Relaxed structures: Fm-3m NiSi2(111) on P63/mmc Ti3Al(0001)

7 cells of NiSi2(111) on 3 of Ti3Al(0001), with [2-31] along [1-100]; the film is strained by −1.1% and −1.1% in the plane and +1.0% along its normal. The learned potential PET-MAD placed the film on the substrate, for up to three pairs of terminations. DFT then relaxed up to 6 Å on each side of the interface, with the rest of the substrate held and the rest of the film rigid, and the same atoms of each slab alone.

The interface (15 Al, 28 Ni, 56 Si and 45 Ti atoms), relaxed in r2SCAN+rVV10:
144
Lattice="0 9.9428 0 -8.6107 -4.9714 0 0 0 35.84" pbc="T T F"
Al -2.874 -1.66 6.846
Al -5.745 3.312 6.846
Al -0.004 3.312 6.846
Ti -5.744 -1.764 6.949
Ti -7.267 0.877 6.945
Ti -1.526 0.877 6.945
Ti -2.873 3.208 6.949
Ti -4.396 5.848 6.945
Ti -0.003 8.179 6.949
Ti -4.223 0.874 6.952
Ti -7.094 5.845 6.952
Ti -1.353 5.845 6.952
Ti -8.609 -3.287 9.175
Al -5.74 -3.313 9.231
Ti -7.195 -0.84 9.174
Ti -4.283 -0.839 9.176
Ti -1.455 -0.84 9.174
Ti -5.739 1.684 9.175
Al -2.869 1.658 9.231
Ti -7.153 4.133 9.176
Ti -4.325 4.131 9.174
Ti -1.413 4.133 9.176
Al 0.001 6.629 9.231
Ti -2.869 6.656 9.175
Ti -7.146 -4.126 11.516
Ti -5.74 -1.692 11.516
Al -2.87 -1.657 11.516
Ti -7.205 0.846 11.516
Ti -4.276 0.846 11.516
Ti -1.465 0.846 11.516
Al -5.74 3.314 11.516
Ti -2.87 3.28 11.516
Al 0 3.314 11.516
Ti -4.335 5.817 11.516
Ti -1.405 5.817 11.516
Ti 0 8.251 11.516
Al -2.91 1.681 13.693
Ti -8.501 -3.289 13.764
Ti -7.136 -0.832 13.836
Ti -4.277 -0.79 13.81
Ti -5.716 1.718 13.841
Ti -1.37 4.083 13.775
Ti -1.44 8.978 13.776
Al -8.578 1.629 13.878
Ti -7.219 4.113 13.89
Ti -4.363 4.18 13.914
Al -5.712 6.609 13.892
Ti -2.922 6.586 13.884
Ti -1.45 0.827 15.717
Ti -2.723 3.252 15.941
Al -8.535 -1.747 15.972
Al -2.937 -1.617 15.977
Ti -4.181 0.952 16.015
Ti -1.379 5.675 16.115
Ti -5.659 -1.759 16.209
Al -5.766 3.307 16.162
Ti -7.234 5.729 16.179
Ti -7.105 0.79 16.297
Ti -0.229 8.229 16.271
Ti -4.205 5.737 16.616
Si -8.578 -0.583 18.134
Si -1.057 0.534 18.129
Si -3.798 3.452 18.131
Si -2.251 7.13 18.09
Si -4.991 -0.036 18.168
Si -7.316 2.694 18.201
Si -6.09 -3.475 18.251
Ni -3.197 1.361 18.811
Ni -2.092 4.939 18.838
Ni -8.143 -2.826 18.915
Ni -4.385 -2.157 18.874
Ni -5.732 4.281 18.908
Ni -6.935 0.662 19.141
Ni -0.696 8.441 19.1
Si -1.592 2.815 19.603
Si -6.469 -1.458 19.731
Si -2.776 -0.739 19.669
Si -5.268 2.106 19.687
Si -7.737 4.967 19.724
Si -4.06 5.662 19.695
Si -0.393 6.312 19.778
Si -8.13 -2.863 21.224
Si -4.414 -2.157 21.202
Si -3.195 1.387 21.16
Si -5.674 4.248 21.223
Si -2.007 4.919 21.179
Si -0.742 8.471 21.323
Si -6.914 0.672 21.357
Ni -2.803 -0.725 22.04
Ni -5.233 2.122 22.031
Ni -1.569 2.807 22.007
Ni -4.025 5.655 22.04
Ni -6.459 -1.482 22.067
Ni -7.708 4.954 22.069
Ni -0.374 6.325 22.106
Si -8.532 -0.771 22.84
Si -4.837 -0.02 22.834
Si -1.156 0.689 22.825
Si -7.305 2.806 22.825
Si -3.601 3.527 22.833
Si -2.401 7.077 22.844
Si -6.062 6.352 22.853
Si -6.472 -1.446 24.382
Si -2.782 -0.736 24.382
Si -5.242 2.105 24.382
Si -1.552 2.815 24.382
Si -7.702 4.946 24.382
Si -4.012 5.656 24.382
Si -0.321 6.366 24.382
Ni -8.521 -0.735 25.153
Ni -4.831 -0.025 25.153
Ni -1.141 0.685 25.153
Ni -7.291 2.816 25.153
Ni -3.601 3.526 25.153
Ni -6.061 6.367 25.153
Ni -2.371 7.077 25.153
Si -8.112 -2.866 25.968
Si -4.422 -2.156 25.968
Si -6.882 0.685 25.968
Si -3.192 1.395 25.968
Si -5.652 4.236 25.968
Si -1.961 4.946 25.968
Si -0.731 8.497 25.968
Si -8.523 -0.736 27.519
Si -4.833 -0.026 27.519
Si -1.143 0.685 27.519
Si -7.293 2.815 27.519
Si -3.603 3.525 27.519
Si -6.063 6.366 27.519
Si -2.373 7.076 27.519
Ni -8.112 -2.866 28.261
Ni -4.422 -2.156 28.261
Ni -6.882 0.685 28.261
Ni -3.192 1.395 28.261
Ni -5.652 4.236 28.261
Ni -1.962 4.946 28.261
Ni -0.732 8.497 28.261
Si -6.473 -1.445 29.036
Si -2.783 -0.735 29.036
Si -5.243 2.106 29.036
Si -1.552 2.816 29.036
Si -7.703 4.947 29.036
Si -4.013 5.657 29.036
Si -0.322 6.367 29.036

The strained slab of Fm-3m NiSi2(111) alone (28 Ni and 56 Si atoms), relaxed in r2SCAN+rVV10:
84
Lattice="0 9.9428 0 -8.6107 -4.9714 0 0 0 24" pbc="T T F"
Si -8.528 -0.769 6.638
Si -4.838 -0.059 6.638
Si -1.148 0.651 6.638
Si -7.298 2.782 6.638
Si -3.608 3.492 6.638
Si -6.068 6.333 6.638
Si -2.378 7.043 6.638
Ni -8.118 -2.903 7.359
Ni -4.428 -2.193 7.359
Ni -6.888 0.648 7.359
Ni -3.197 1.358 7.359
Ni -5.658 4.199 7.359
Ni -1.967 4.909 7.359
Ni -0.737 8.46 7.359
Si -6.477 -1.486 8.076
Si -2.787 -0.776 8.076
Si -5.247 2.065 8.076
Si -1.556 2.775 8.076
Si -7.707 4.906 8.076
Si -4.017 5.616 8.076
Si -0.326 6.326 8.076
Si -8.115 -2.901 9.64
Si -4.424 -2.191 9.64
Si -6.885 0.65 9.64
Si -3.194 1.36 9.64
Si -5.654 4.201 9.64
Si -1.964 4.911 9.64
Si -0.734 8.462 9.64
Ni -6.47 -1.482 10.439
Ni -2.78 -0.772 10.439
Ni -5.24 2.069 10.439
Ni -1.55 2.779 10.439
Ni -7.7 4.91 10.439
Ni -4.01 5.62 10.439
Ni -0.32 6.33 10.439
Si -8.518 -0.773 11.23
Si -4.827 -0.063 11.23
Si -1.137 0.648 11.23
Si -7.288 2.778 11.23
Si -3.597 3.489 11.23
Si -6.058 6.329 11.23
Si -2.367 7.04 11.23
Si -6.461 -1.481 12.77
Si -2.77 -0.771 12.77
Si -5.231 2.07 12.77
Si -1.54 2.78 12.77
Si -7.691 4.911 12.77
Si -4 5.621 12.77
Si -0.31 6.331 12.77
Ni -8.51 -0.77 13.541
Ni -4.82 -0.06 13.541
Ni -1.13 0.65 13.541
Ni -7.28 2.78 13.541
Ni -3.59 3.491 13.541
Ni -6.05 6.332 13.541
Ni -2.36 7.042 13.541
Si -8.101 -2.901 14.357
Si -4.41 -2.191 14.357
Si -6.871 0.65 14.357
Si -3.18 1.36 14.357
Si -5.641 4.201 14.357
Si -1.95 4.911 14.357
Si -0.72 8.462 14.357
Si -8.512 -0.771 15.907
Si -4.822 -0.061 15.907
Si -1.132 0.65 15.907
Si -7.282 2.78 15.907
Si -3.592 3.49 15.907
Si -6.052 6.331 15.907
Si -2.362 7.041 15.907
Ni -8.101 -2.901 16.649
Ni -4.411 -2.191 16.649
Ni -6.871 0.65 16.649
Ni -3.181 1.36 16.649
Ni -5.641 4.201 16.649
Ni -1.951 4.911 16.649
Ni -0.721 8.462 16.649
Si -6.462 -1.48 17.424
Si -2.771 -0.77 17.424
Si -5.231 2.071 17.424
Si -1.541 2.781 17.424
Si -7.692 4.912 17.424
Si -4.001 5.622 17.424
Si -0.311 6.332 17.424
